Relaxed structures from a DFT study of the reaction O-GaEt2* + H2O → O-GaEt(OH)* + C2H6 (co-reactant's ligand exchange; following O-H* + GaEt3 → O-GaEt2* + C2H6; the grafted Ga is bonded to two O of the surface) on amorphous InGaZnO4 with 6.9 OH per nm²

They can include metastable forms and reference structures, such as a clean host or a free molecule. Learned potentials proposed many of the starting structures, and made any amorphous part.

A slab (C4Ga13H25In12O56Zn12), relaxed in r2SCAN+rVV10 with the first 49 atoms held:
122
Lattice="10.829 0 0 0.3179 10.7511 0 0 0 30" pbc="T T F"
H 6.159 1.301 6.038
H 9.985 6.903 6
O 6.706 1.677 6.732
H 1.832 8.44 6.737
O 10.09 6.826 6.95
O 8.868 9.608 7.05
H 6.772 5.285 7.134
O 2.513 8.651 7.381
H 3.297 10.146 7.561
Zn 3.717 7.121 7.902
Zn 6.086 3.032 8.03
O 6.423 4.947 7.963
O 2.601 5.678 8.016
In 7.698 0.346 8.124
Zn 0.766 6.134 8.088
Ga 9.493 8.29 8.071
O 3.888 10.652 8.162
O 5.386 7.717 8.442
O 4.489 2.702 9.114
O 0.259 7.92 9.051
O 1.716 3.176 9.243
Zn 1.709 9.127 9.236
Ga 4.83 9.322 9.173
O 7.258 2.042 9.269
In 2.622 1.39 9.402
H 9.552 5.044 9.396
O 10.501 5.272 9.447
O 8.415 7.617 9.45
O 6.345 10.305 9.376
In 3.377 4.463 9.578
In 6.727 6.307 9.645
O 9.246 10.39 9.787
O 0.994 0.127 9.881
O 3.435 8.628 10.243
In 5.629 1.426 10.6
O 8.09 4.944 10.619
O 4.987 5.459 10.582
Ga 10.218 0.599 10.681
O 9.913 2.411 10.734
Zn 8.079 2.971 10.749
In 10.23 7.105 10.838
In 7.68 9.351 10.783
In 0.573 3.853 10.89
O 3.678 0.929 11.12
O 2.184 5.177 11.183
Zn 4.381 7.154 11.381
O 6.286 7.765 11.385
O 6.467 2.804 11.964
Zn 2.419 8.978 11.968
O 0.56 8.507 11.889
O 6.588 0.075 11.97
O 1.527 2.305 12.093
O 10.39 5.542 12.204
Zn 5.662 4.565 12.302
Ga 8.671 4.983 12.434
O 9.962 0.337 12.528
O 8.759 8.317 12.477
Ga 2.896 1.2 12.864
O 3.312 7.332 12.913
Ga 7.094 7.545 13.07
Ga 10.279 9.334 13.105
O 8.904 3.3 13.181
O 7.17 5.719 13.208
In 2.313 5.456 13.257
O 3.025 10.12 13.335
In 10.756 2.174 13.445
In 6.548 1.26 13.599
O 4.247 4.603 13.674
O 4.46 1.652 13.855
O 6.014 8.464 14.21
Zn 4.101 8.627 14.177
O 0.989 4.069 14.367
O 1.616 1.373 14.512
O 1.178 6.657 14.729
Ga 4.726 3.239 14.778
O 10.791 9.615 14.862
O 6.603 2.944 15.007
Ga 8.392 3.385 14.984
O 7.439 0.023 15.057
H 1.727 7.291 15.238
Zn 1.89 10.319 15.165
O 9.723 2.149 15.436
O 9.104 5.033 15.407
Ga 0.174 5.299 15.574
Ga 6.946 9.223 15.63
Zn 9.222 0.341 15.741
O 2.869 8.706 15.728
O 8.323 7.99 15.753
In 1.538 2.69 16.109
O 3.68 3.125 16.313
Zn 10.228 8.465 16.334
H 3.377 8.741 16.549
Ga 8.444 6.344 16.555
H 4.032 2.426 16.909
H 3.169 6.138 16.943
O 10.283 6.663 17.036
O 5.778 9.238 17.004
O 1.54 0.787 17.113
O 0.835 4.374 17.061
H 5.456 10.116 17.261
O 10.067 10.139 17.389
H 0.746 0.52 17.6
O 7.137 5.732 17.597
H 3.085 0.721 17.744
H 6.458 6.399 17.746
O 4.062 0.891 17.862
C 3.337 6.293 18.012
H 8.898 3.701 18.133
H 4.162 7.008 18.112
H 9.448 10.131 18.123
H 3.678 5.334 18.407
H 1.806 7.789 18.369
Ga 0.478 5.654 18.458
C 2.075 6.786 18.727
H 4.205 0.998 18.806
H 10.145 2.787 18.964
C 9.374 3.55 19.105
C 9.964 4.852 19.653
H 8.609 3.138 19.771
H 9.165 5.584 19.807
H 2.268 6.898 19.798
H 10.414 4.682 20.636

A slab (C4Ga13H23In12O55Zn12), relaxed in r2SCAN+rVV10 with the first 49 atoms held:
119
Lattice="10.829 0 0 0.3179 10.7511 0 0 0 30" pbc="T T F"
H 6.159 1.301 6.038
H 9.985 6.903 6
O 6.706 1.677 6.732
H 1.831 8.44 6.737
O 10.09 6.826 6.95
O 8.868 9.608 7.05
H 6.772 5.285 7.134
O 2.513 8.651 7.381
H 3.297 10.146 7.561
Zn 3.717 7.121 7.902
Zn 6.086 3.032 8.03
O 6.423 4.947 7.963
O 2.601 5.678 8.016
In 7.698 0.346 8.124
Zn 0.766 6.134 8.088
Ga 9.493 8.29 8.071
O 3.888 10.652 8.162
O 5.386 7.717 8.442
O 4.489 2.702 9.114
O 0.259 7.92 9.051
O 1.716 3.176 9.243
Zn 1.709 9.127 9.236
Ga 4.83 9.322 9.173
O 7.258 2.042 9.269
In 2.622 1.39 9.402
H 9.552 5.044 9.396
O 10.501 5.272 9.447
O 6.345 10.305 9.376
O 8.415 7.617 9.45
In 3.377 4.463 9.578
In 6.727 6.307 9.645
O 9.246 10.389 9.787
O 0.994 0.127 9.881
O 3.435 8.629 10.243
In 5.629 1.426 10.6
O 8.09 4.944 10.619
O 4.987 5.459 10.582
Ga 10.218 0.599 10.681
O 9.913 2.411 10.734
Zn 8.079 2.971 10.749
In 10.23 7.105 10.838
In 7.68 9.351 10.783
In 0.573 3.853 10.89
O 3.678 0.929 11.12
O 2.184 5.177 11.183
Zn 4.381 7.154 11.381
O 6.287 7.765 11.385
O 6.467 2.804 11.964
Zn 2.419 8.977 11.968
O 0.564 8.507 11.879
O 6.573 0.07 11.978
O 1.53 2.304 12.096
O 10.393 5.541 12.204
Zn 5.677 4.573 12.292
Ga 8.676 4.98 12.436
O 9.958 0.334 12.522
O 8.763 8.32 12.46
Ga 2.893 1.2 12.866
O 3.311 7.332 12.913
Ga 7.106 7.547 13.07
Ga 10.286 9.331 13.102
O 8.9 3.293 13.179
O 7.178 5.722 13.21
In 2.319 5.444 13.256
O 3.031 10.122 13.33
In 10.752 2.164 13.441
In 6.537 1.26 13.603
O 4.265 4.617 13.657
O 4.443 1.659 13.89
O 6.016 8.465 14.214
Zn 4.105 8.634 14.16
O 0.97 4.06 14.362
O 1.611 1.363 14.519
O 1.218 6.636 14.744
Ga 4.73 3.254 14.771
O 10.824 9.604 14.841
O 6.6 2.95 15.007
Ga 8.396 3.371 14.983
O 7.441 0.034 15.062
H 1.753 7.281 15.248
Zn 1.886 10.307 15.172
O 9.732 2.141 15.434
O 9.11 5.01 15.416
Ga 0.184 5.292 15.578
O 8.404 7.976 15.6
Ga 7.012 9.197 15.594
O 2.922 8.727 15.749
Zn 9.221 0.341 15.782
In 1.486 2.652 16.123
O 3.627 3.238 16.284
Zn 10.249 8.475 16.338
Ga 8.447 6.368 16.493
H 3.453 8.797 16.553
H 3.676 4.051 16.805
H 3.169 6.162 17.009
O 10.285 6.654 17.012
O 5.898 9.099 17.029
O 1.326 0.77 17.109
O 0.882 4.384 17.067
O 9.912 10.082 17.404
O 7.034 5.94 17.489
H 6.481 6.726 17.603
H 6.17 9.682 17.743
H 10.73 10.499 17.717
H 1.938 0.625 17.837
H 8.716 3.868 18.043
C 3.311 6.286 18.088
H 4.146 6.982 18.218
H 1.778 7.78 18.401
H 3.637 5.326 18.503
Ga 0.436 5.65 18.459
H 9.953 2.83 18.735
C 2.032 6.778 18.769
C 9.228 3.611 18.975
H 8.472 3.176 19.635
C 9.896 4.835 19.607
H 9.144 5.597 19.834
H 2.201 6.89 19.844
H 10.351 4.565 20.565

A slab (C4Ga13H23In12O55Zn12), relaxed in r2SCAN+rVV10 with the first 49 atoms held:
119
Lattice="10.829 0 0 0.3179 10.7511 0 0 0 30" pbc="T T F"
H 6.159 1.301 6.038
H 9.985 6.903 6
O 6.706 1.677 6.732
H 1.831 8.44 6.737
O 10.09 6.826 6.95
O 8.868 9.608 7.05
H 6.772 5.285 7.134
O 2.513 8.651 7.381
H 3.297 10.146 7.561
Zn 3.717 7.121 7.902
Zn 6.086 3.032 8.03
O 6.423 4.947 7.963
O 2.601 5.678 8.016
In 7.698 0.346 8.124
Zn 0.766 6.134 8.088
Ga 9.493 8.29 8.071
O 3.888 10.652 8.162
O 5.386 7.717 8.442
O 4.489 2.702 9.114
O 0.259 7.92 9.051
O 1.716 3.176 9.243
Zn 1.709 9.127 9.236
Ga 4.83 9.322 9.173
O 7.258 2.042 9.269
In 2.622 1.39 9.402
H 9.552 5.044 9.396
O 10.501 5.272 9.447
O 6.345 10.305 9.376
O 8.415 7.617 9.45
In 3.377 4.463 9.578
In 6.727 6.307 9.645
O 9.246 10.389 9.787
O 0.994 0.127 9.881
O 3.435 8.629 10.243
In 5.629 1.426 10.6
O 8.09 4.944 10.619
O 4.987 5.459 10.582
Ga 10.218 0.599 10.681
O 9.913 2.411 10.734
Zn 8.079 2.971 10.749
In 10.23 7.105 10.838
In 7.68 9.351 10.783
In 0.573 3.853 10.89
O 3.678 0.929 11.12
O 2.184 5.177 11.183
Zn 4.381 7.154 11.381
O 6.287 7.765 11.385
O 6.467 2.804 11.964
Zn 2.419 8.977 11.968
O 0.562 8.508 11.88
O 6.575 0.071 11.978
O 1.53 2.305 12.1
O 10.393 5.542 12.204
Zn 5.676 4.573 12.293
Ga 8.676 4.981 12.435
O 9.959 0.335 12.523
O 8.761 8.319 12.465
Ga 2.894 1.201 12.867
O 3.312 7.333 12.913
Ga 7.103 7.545 13.068
Ga 10.285 9.331 13.104
O 8.899 3.295 13.181
O 7.178 5.721 13.21
In 2.319 5.444 13.257
O 3.032 10.123 13.329
In 10.752 2.166 13.443
In 6.541 1.265 13.602
O 4.265 4.619 13.66
O 4.444 1.662 13.887
O 6.018 8.458 14.216
Zn 4.106 8.631 14.163
O 0.97 4.059 14.362
O 1.608 1.358 14.525
O 1.22 6.637 14.743
Ga 4.729 3.254 14.773
O 10.819 9.597 14.844
O 6.601 2.956 15.006
Ga 8.397 3.38 14.985
O 7.441 0.038 15.062
Zn 1.884 10.296 15.155
H 1.752 7.282 15.251
O 9.73 2.148 15.437
O 9.111 5.022 15.415
Ga 0.187 5.295 15.578
Ga 6.991 9.213 15.603
O 8.383 7.998 15.671
Zn 9.217 0.346 15.786
O 2.921 8.728 15.751
In 1.484 2.651 16.127
O 3.632 3.226 16.289
Zn 10.245 8.49 16.367
Ga 8.453 6.367 16.515
H 3.472 8.823 16.539
H 3.68 4.038 16.811
H 3.184 6.15 17.011
O 10.291 6.659 17.022
O 5.806 9.184 16.983
O 1.32 0.789 17.135
O 0.893 4.392 17.063
O 9.953 10.113 17.412
O 7.055 5.881 17.509
H 5.997 9.853 17.647
H 6.484 6.644 17.661
H 10.785 10.538 17.682
H 1.94 0.653 17.858
H 8.743 3.845 18.062
C 3.325 6.278 18.089
H 4.162 6.973 18.218
H 1.798 7.78 18.388
H 3.646 5.318 18.509
Ga 0.451 5.651 18.46
H 10.002 2.816 18.727
C 2.047 6.78 18.765
C 9.271 3.586 18.984
H 8.53 3.135 19.65
C 9.932 4.813 19.618
H 2.215 6.9 19.839
H 9.174 5.563 19.865
H 10.405 4.538 20.566

A slab (C2Ga13H19In12O56Zn12), relaxed in r2SCAN+rVV10 with the first 49 atoms held:
114
Lattice="10.829 0 0 0.3179 10.7511 0 0 0 30" pbc="T T F"
H 6.159 1.301 6.038
H 9.985 6.903 6
O 6.706 1.677 6.732
H 1.831 8.44 6.737
O 10.09 6.826 6.95
O 8.868 9.608 7.05
H 6.772 5.285 7.134
O 2.513 8.651 7.381
H 3.297 10.146 7.561
Zn 3.717 7.121 7.902
Zn 6.086 3.032 8.03
O 6.423 4.947 7.963
O 2.601 5.678 8.016
In 7.698 0.346 8.124
Zn 0.766 6.134 8.088
Ga 9.493 8.29 8.071
O 3.888 10.652 8.162
O 5.386 7.717 8.442
O 4.489 2.702 9.114
O 0.259 7.92 9.051
O 1.716 3.176 9.243
Zn 1.709 9.127 9.236
Ga 4.83 9.322 9.173
O 7.258 2.042 9.269
In 2.622 1.39 9.402
H 9.552 5.044 9.396
O 10.501 5.272 9.447
O 6.345 10.305 9.376
O 8.415 7.617 9.45
In 3.377 4.463 9.578
In 6.727 6.307 9.645
O 9.246 10.389 9.787
O 0.994 0.127 9.881
O 3.435 8.629 10.243
In 5.629 1.426 10.6
O 8.09 4.944 10.619
O 4.987 5.459 10.582
Ga 10.218 0.599 10.681
O 9.913 2.411 10.734
Zn 8.079 2.971 10.749
In 10.23 7.105 10.838
In 7.68 9.351 10.783
In 0.573 3.853 10.89
O 3.678 0.929 11.12
O 2.184 5.177 11.183
Zn 4.381 7.154 11.381
O 6.287 7.765 11.385
O 6.467 2.804 11.964
Zn 2.419 8.977 11.968
O 0.55 8.519 11.883
O 6.56 0.059 11.979
O 1.539 2.333 12.104
O 10.394 5.539 12.197
Zn 5.669 4.562 12.292
Ga 8.677 4.988 12.431
O 9.964 0.332 12.53
O 8.748 8.316 12.495
Ga 2.888 1.197 12.883
O 3.329 7.335 12.911
Ga 7.082 7.541 13.053
Ga 10.281 9.33 13.121
O 8.911 3.302 13.169
O 7.174 5.717 13.207
In 2.339 5.435 13.255
O 3.034 10.121 13.326
In 10.756 2.169 13.434
In 6.524 1.242 13.608
O 4.294 4.638 13.695
O 4.441 1.677 13.897
Zn 4.084 8.647 14.182
O 6.004 8.344 14.281
O 0.973 4.072 14.432
O 1.607 1.358 14.504
O 1.189 6.655 14.603
Ga 4.739 3.259 14.809
O 10.722 9.573 14.897
O 6.618 2.897 15.011
Ga 8.401 3.4 14.965
O 7.748 10.699 15.019
H 1.685 7.309 15.133
Zn 1.832 10.324 15.253
O 9.703 2.138 15.427
O 9.066 5.088 15.377
Ga 0.161 5.375 15.565
H 5.789 5.978 15.595
Zn 9.201 0.323 15.722
O 2.867 8.72 15.733
Ga 6.905 9.199 15.667
In 1.374 2.637 16.136
O 8.196 7.927 16.073
O 3.557 3.231 16.276
O 6.214 5.593 16.373
Ga 7.94 6.152 16.427
Zn 10.109 8.437 16.417
H 3.394 8.831 16.536
H 3.718 3.968 16.877
O 10.698 6.736 16.946
O 5.614 9.514 16.904
O 1.335 0.731 17.045
O 0.531 4.263 17.128
H 5.495 10.455 17.059
O 9.891 10.136 17.42
H 0.573 0.488 17.588
O 8.601 5.556 18.122
H 9.185 10.115 18.072
Ga 10.576 5.498 18.305
H 7.978 5.1 18.695
H 2.413 6.019 19.76
H 2.093 4.295 19.882
C 0.324 5.536 20.16
C 1.825 5.27 20.293
H 10.888 6.509 20.581
H 10.577 4.79 20.715
H 2.144 5.286 21.338

A slab (C2Ga13H19In12O56Zn12), relaxed in r2SCAN+rVV10 with the first 49 atoms held:
114
Lattice="10.829 0 0 0.3179 10.7511 0 0 0 30" pbc="T T F"
H 6.159 1.301 6.038
H 9.985 6.903 6
O 6.706 1.677 6.732
H 1.831 8.44 6.737
O 10.09 6.826 6.95
O 8.868 9.608 7.05
H 6.772 5.285 7.134
O 2.513 8.651 7.381
H 3.297 10.146 7.561
Zn 3.717 7.121 7.902
Zn 6.086 3.032 8.03
O 6.423 4.947 7.963
O 2.601 5.678 8.016
In 7.698 0.346 8.124
Zn 0.766 6.134 8.088
Ga 9.493 8.29 8.071
O 3.888 10.652 8.162
O 5.386 7.717 8.442
O 4.489 2.702 9.114
O 0.259 7.92 9.051
O 1.716 3.176 9.243
Zn 1.709 9.127 9.236
Ga 4.83 9.322 9.173
O 7.258 2.042 9.269
In 2.622 1.39 9.402
H 9.552 5.044 9.396
O 10.501 5.272 9.447
O 6.345 10.305 9.376
O 8.415 7.617 9.45
In 3.377 4.463 9.578
In 6.727 6.307 9.645
O 9.246 10.389 9.787
O 0.994 0.127 9.881
O 3.435 8.629 10.243
In 5.629 1.426 10.6
O 8.09 4.944 10.619
O 4.987 5.459 10.582
Ga 10.218 0.599 10.681
O 9.913 2.411 10.734
Zn 8.079 2.971 10.749
In 10.23 7.105 10.838
In 7.68 9.351 10.783
In 0.573 3.853 10.89
O 3.678 0.929 11.12
O 2.184 5.177 11.183
Zn 4.381 7.154 11.381
O 6.287 7.765 11.385
O 6.467 2.804 11.964
Zn 2.419 8.977 11.968
O 0.55 8.519 11.883
O 6.56 0.059 11.979
O 1.538 2.333 12.105
O 10.394 5.538 12.197
Zn 5.669 4.562 12.292
Ga 8.677 4.987 12.431
O 9.965 0.332 12.53
O 8.748 8.316 12.495
Ga 2.888 1.197 12.884
O 3.329 7.336 12.911
Ga 7.082 7.541 13.053
Ga 10.281 9.33 13.121
O 8.911 3.302 13.169
O 7.174 5.717 13.207
In 2.339 5.435 13.255
O 3.033 10.121 13.326
In 10.756 2.169 13.435
In 6.524 1.242 13.608
O 4.294 4.638 13.694
O 4.442 1.677 13.896
Zn 4.084 8.647 14.183
O 6.004 8.345 14.281
O 0.973 4.071 14.434
O 1.607 1.359 14.504
O 1.191 6.654 14.603
Ga 4.739 3.259 14.808
O 10.722 9.573 14.897
O 6.618 2.896 15.011
Ga 8.401 3.4 14.965
O 7.749 10.699 15.019
H 1.686 7.31 15.132
Zn 1.831 10.324 15.254
O 9.703 2.138 15.427
O 9.066 5.088 15.376
Ga 0.162 5.376 15.565
H 5.787 5.979 15.592
Zn 9.201 0.323 15.722
O 2.867 8.72 15.733
Ga 6.904 9.199 15.667
In 1.375 2.637 16.137
O 8.194 7.926 16.073
O 3.557 3.232 16.275
O 6.212 5.593 16.369
Ga 7.938 6.151 16.424
Zn 10.108 8.436 16.417
H 3.393 8.83 16.536
H 3.719 3.97 16.875
O 10.697 6.735 16.945
O 5.614 9.514 16.904
O 1.336 0.731 17.046
O 0.531 4.263 17.13
H 5.493 10.456 17.057
O 9.889 10.134 17.42
H 0.575 0.49 17.59
O 8.598 5.548 18.117
H 9.183 10.114 18.072
Ga 10.573 5.499 18.305
H 7.974 5.105 18.698
H 2.285 4.698 19.836
H 2.276 6.455 19.767
C 0.318 5.577 20.16
C 1.843 5.593 20.278
H 10.708 6.468 20.615
H 10.726 4.718 20.689
H 2.164 5.636 21.322

A slab (C2Ga13H19In12O56Zn12), relaxed in r2SCAN+rVV10 with the first 49 atoms held:
114
Lattice="10.829 0 0 0.3179 10.7511 0 0 0 30" pbc="T T F"
H 6.159 1.301 6.038
H 9.985 6.903 6
O 6.706 1.677 6.732
H 1.831 8.44 6.737
O 10.09 6.826 6.95
O 8.868 9.608 7.05
H 6.772 5.285 7.134
O 2.513 8.651 7.381
H 3.297 10.146 7.561
Zn 3.717 7.121 7.902
Zn 6.086 3.032 8.03
O 6.423 4.947 7.963
O 2.601 5.678 8.016
In 7.698 0.346 8.124
Zn 0.766 6.134 8.088
Ga 9.493 8.29 8.071
O 3.888 10.652 8.162
O 5.386 7.717 8.442
O 4.489 2.702 9.114
O 0.259 7.92 9.051
O 1.716 3.176 9.243
Zn 1.709 9.127 9.236
Ga 4.83 9.322 9.173
O 7.258 2.042 9.269
In 2.622 1.39 9.402
H 9.552 5.044 9.396
O 10.501 5.272 9.447
O 6.345 10.305 9.376
O 8.415 7.617 9.45
In 3.377 4.463 9.578
In 6.727 6.307 9.645
O 9.246 10.389 9.787
O 0.994 0.127 9.881
O 3.435 8.629 10.243
In 5.629 1.426 10.6
O 8.09 4.944 10.619
O 4.987 5.459 10.582
Ga 10.218 0.599 10.681
O 9.913 2.411 10.734
Zn 8.079 2.971 10.749
In 10.23 7.105 10.838
In 7.68 9.351 10.783
In 0.573 3.853 10.89
O 3.678 0.929 11.12
O 2.184 5.177 11.183
Zn 4.381 7.154 11.381
O 6.287 7.765 11.385
O 6.467 2.804 11.964
Zn 2.419 8.977 11.968
O 0.55 8.518 11.885
O 6.56 0.059 11.979
O 1.539 2.333 12.104
O 10.395 5.539 12.197
Zn 5.669 4.562 12.291
Ga 8.678 4.988 12.431
O 9.964 0.331 12.53
O 8.748 8.315 12.495
Ga 2.888 1.197 12.883
O 3.328 7.335 12.911
Ga 7.082 7.542 13.053
Ga 10.281 9.329 13.123
O 8.911 3.301 13.167
O 7.174 5.717 13.206
In 2.337 5.436 13.256
O 3.034 10.121 13.326
In 10.756 2.167 13.432
In 6.524 1.242 13.608
O 4.295 4.64 13.694
O 4.441 1.678 13.896
Zn 4.084 8.647 14.182
O 6.003 8.346 14.279
O 0.973 4.073 14.433
O 1.605 1.357 14.503
O 1.189 6.656 14.607
Ga 4.74 3.261 14.808
O 10.72 9.571 14.9
O 6.619 2.897 15.01
Ga 8.403 3.4 14.962
O 7.749 10.7 15.019
H 1.685 7.312 15.136
Zn 1.83 10.323 15.253
O 9.704 2.137 15.426
O 9.067 5.091 15.367
Ga 0.16 5.377 15.567
H 5.784 5.969 15.558
Zn 9.201 0.323 15.724
O 2.864 8.716 15.73
Ga 6.905 9.2 15.665
In 1.372 2.637 16.134
O 8.195 7.925 16.067
O 3.554 3.237 16.273
O 6.202 5.594 16.345
Ga 7.928 6.15 16.41
Zn 10.106 8.434 16.422
H 3.387 8.821 16.536
H 3.709 3.984 16.862
O 5.616 9.512 16.903
O 1.335 0.731 17.043
O 10.699 6.735 16.957
O 0.522 4.259 17.128
H 5.491 10.454 17.056
O 9.887 10.136 17.424
H 0.577 0.489 17.593
O 8.578 5.545 18.102
H 9.182 10.116 18.076
Ga 10.56 5.491 18.305
H 7.957 5.06 18.651
C 10.982 5.442 20.201
H 1.233 5.314 20.297
H 10.463 3.339 20.487
H 10.738 6.411 20.641
C 10.24 4.315 20.923
H 9.157 4.453 20.879
H 10.512 4.269 21.981

A slab (C2Ga13H19In12O56Zn12), relaxed in r2SCAN+rVV10 with the first 49 atoms held:
114
Lattice="10.829 0 0 0.3179 10.7511 0 0 0 30" pbc="T T F"
H 6.159 1.301 6.038
H 9.985 6.903 6
O 6.706 1.677 6.732
H 1.832 8.44 6.737
O 10.09 6.826 6.95
O 8.868 9.608 7.05
H 6.772 5.285 7.134
O 2.513 8.651 7.381
H 3.297 10.146 7.561
Zn 3.717 7.121 7.902
Zn 6.086 3.032 8.03
O 6.423 4.947 7.963
O 2.601 5.678 8.016
In 7.698 0.346 8.124
Zn 0.766 6.134 8.088
Ga 9.493 8.29 8.071
O 3.888 10.652 8.162
O 5.386 7.717 8.442
O 4.489 2.702 9.114
O 0.259 7.92 9.051
O 1.716 3.176 9.243
Zn 1.709 9.127 9.236
Ga 4.83 9.322 9.173
O 7.258 2.042 9.269
In 2.622 1.39 9.402
H 9.552 5.044 9.396
O 10.501 5.272 9.447
O 8.415 7.617 9.45
O 6.345 10.305 9.376
In 3.377 4.463 9.578
In 6.727 6.307 9.645
O 9.246 10.39 9.787
O 0.994 0.127 9.881
O 3.435 8.628 10.243
In 5.629 1.426 10.6
O 8.09 4.944 10.619
O 4.987 5.459 10.582
Ga 10.218 0.599 10.681
O 9.913 2.411 10.734
Zn 8.079 2.971 10.749
In 10.23 7.105 10.838
In 7.68 9.351 10.783
In 0.573 3.853 10.89
O 3.678 0.929 11.12
O 2.184 5.177 11.183
Zn 4.381 7.154 11.381
O 6.286 7.765 11.385
O 6.467 2.804 11.964
Zn 2.419 8.978 11.968
O 0.555 8.51 11.892
O 6.582 0.073 11.975
O 1.529 2.302 12.077
O 10.391 5.543 12.203
Zn 5.675 4.57 12.289
Ga 8.674 4.982 12.434
O 9.958 0.338 12.528
O 8.752 8.316 12.49
Ga 2.89 1.191 12.871
O 3.317 7.333 12.913
Ga 7.086 7.535 13.065
Ga 10.276 9.337 13.109
O 8.901 3.299 13.187
O 7.171 5.712 13.203
In 2.333 5.446 13.253
O 3.033 10.114 13.334
In 10.759 2.178 13.431
In 6.552 1.263 13.603
O 4.27 4.612 13.658
O 4.456 1.651 13.883
O 6.014 8.421 14.234
Zn 4.094 8.636 14.184
O 0.977 4.055 14.352
O 1.626 1.367 14.486
O 1.226 6.635 14.732
Ga 4.725 3.242 14.768
O 10.766 9.605 14.873
O 7.456 0 15.037
O 6.606 2.953 15.013
Ga 8.398 3.412 14.992
H 1.749 7.289 15.243
Zn 1.875 10.325 15.225
O 9.732 2.17 15.446
O 9.109 5.075 15.385
Ga 0.179 5.295 15.534
Ga 6.928 9.222 15.636
Zn 9.225 0.359 15.74
O 2.871 8.694 15.746
O 8.257 7.968 15.925
In 1.456 2.624 16.125
O 3.6 3.221 16.266
Zn 10.184 8.488 16.357
H 3.418 8.824 16.534
Ga 8.485 6.307 16.666
H 3.672 4.011 16.818
O 5.624 9.482 16.869
O 1.401 0.725 17.027
O 10.355 6.678 17.023
O 0.819 4.367 17.051
H 5.572 10.397 17.159
H 3.212 6.222 17.279
O 9.983 10.149 17.409
H 0.639 0.488 17.573
O 7.366 5.577 17.835
H 9.323 10.131 18.107
Ga 0.438 5.624 18.407
C 3.31 6.119 18.365
H 7.94 5.192 18.52
H 3.557 5.077 18.59
H 4.174 6.717 18.664
H 1.855 7.617 18.947
C 2.028 6.545 19.088
O 9.82 4.976 19.306
H 9.833 5.163 20.247
H 2.128 6.391 20.165

A slab (C2Ga13H19In12O56Zn12), relaxed in r2SCAN+rVV10 with the first 49 atoms held:
114
Lattice="10.829 0 0 0.3179 10.7511 0 0 0 30" pbc="T T F"
H 6.159 1.301 6.038
H 9.985 6.903 6
O 6.706 1.677 6.732
H 1.831 8.44 6.737
O 10.09 6.826 6.95
O 8.868 9.608 7.05
H 6.772 5.285 7.134
O 2.513 8.651 7.381
H 3.297 10.146 7.561
Zn 3.717 7.121 7.902
Zn 6.086 3.032 8.03
O 6.423 4.947 7.963
O 2.601 5.678 8.016
In 7.698 0.346 8.124
Zn 0.766 6.134 8.088
Ga 9.493 8.29 8.071
O 3.888 10.652 8.162
O 5.386 7.717 8.442
O 4.489 2.702 9.114
O 0.259 7.92 9.051
O 1.716 3.176 9.243
Zn 1.709 9.127 9.236
Ga 4.83 9.322 9.173
O 7.258 2.042 9.269
In 2.622 1.39 9.402
H 9.552 5.044 9.396
O 10.501 5.272 9.447
O 6.345 10.305 9.376
O 8.415 7.617 9.45
In 3.377 4.463 9.578
In 6.727 6.307 9.645
O 9.246 10.389 9.787
O 0.994 0.127 9.881
O 3.435 8.629 10.243
In 5.629 1.426 10.6
O 8.09 4.944 10.619
O 4.987 5.459 10.582
Ga 10.218 0.599 10.681
O 9.913 2.411 10.734
Zn 8.079 2.971 10.749
In 10.23 7.105 10.838
In 7.68 9.351 10.783
In 0.573 3.853 10.89
O 3.678 0.929 11.12
O 2.184 5.177 11.183
Zn 4.381 7.154 11.381
O 6.287 7.765 11.385
O 6.467 2.804 11.964
Zn 2.419 8.977 11.968
O 0.566 8.503 11.89
O 6.561 0.071 11.975
O 1.51 2.249 12.118
O 10.386 5.528 12.198
Zn 5.683 4.578 12.287
Ga 8.664 4.978 12.423
O 9.964 0.314 12.526
O 8.773 8.309 12.454
Ga 2.907 1.218 12.855
O 3.339 7.368 12.944
Ga 7.118 7.549 13.068
Ga 10.29 9.308 13.147
O 8.903 3.31 13.194
In 2.339 5.487 13.236
O 7.168 5.723 13.192
O 3.012 10.15 13.31
In 10.753 2.112 13.485
In 6.54 1.284 13.593
O 4.255 4.634 13.628
O 4.431 1.688 13.884
O 1.014 4.002 14.246
O 6.07 8.507 14.207
Zn 4.16 8.674 14.17
O 0.951 6.671 14.524
O 1.569 1.36 14.693
Ga 4.713 3.287 14.766
O 10.834 9.608 14.881
O 7.527 0.094 14.995
O 6.571 2.979 14.997
Ga 8.351 3.424 14.984
Zn 1.892 10.233 15.039
Ga 10.882 5.209 15.243
H 1.307 7.166 15.296
O 9.037 5.11 15.398
O 9.718 2.245 15.46
Ga 7.085 9.274 15.565
O 8.46 8.062 15.663
Zn 9.287 0.396 15.775
O 3.236 9.052 15.87
In 1.451 2.776 16.205
O 3.607 3.343 16.271
H 3.941 9.422 16.433
Ga 8.319 6.441 16.549
Zn 10.288 8.542 16.63
H 3.794 4.095 16.843
O 0.797 4.698 16.865
H 2.136 8.064 16.929
O 5.873 9.378 16.925
O 6.684 5.872 17.026
O 1.263 7.634 17.016
H 6.149 6.627 17.294
O 9.955 10.282 17.454
O 1.149 1.342 17.629
O 9.765 6.799 17.61
H 6.156 9.976 17.622
H 10.422 -0.001 17.788
Ga 0.61 6.154 18.057
H 1.47 1.578 18.503
H 2.626 4.131 19.293
H 1.005 3.619 19.748
C 1.298 5.776 19.841
C 1.797 4.336 19.976
H 2.096 6.487 20.068
H 0.497 5.973 20.557
H 2.153 4.124 20.987
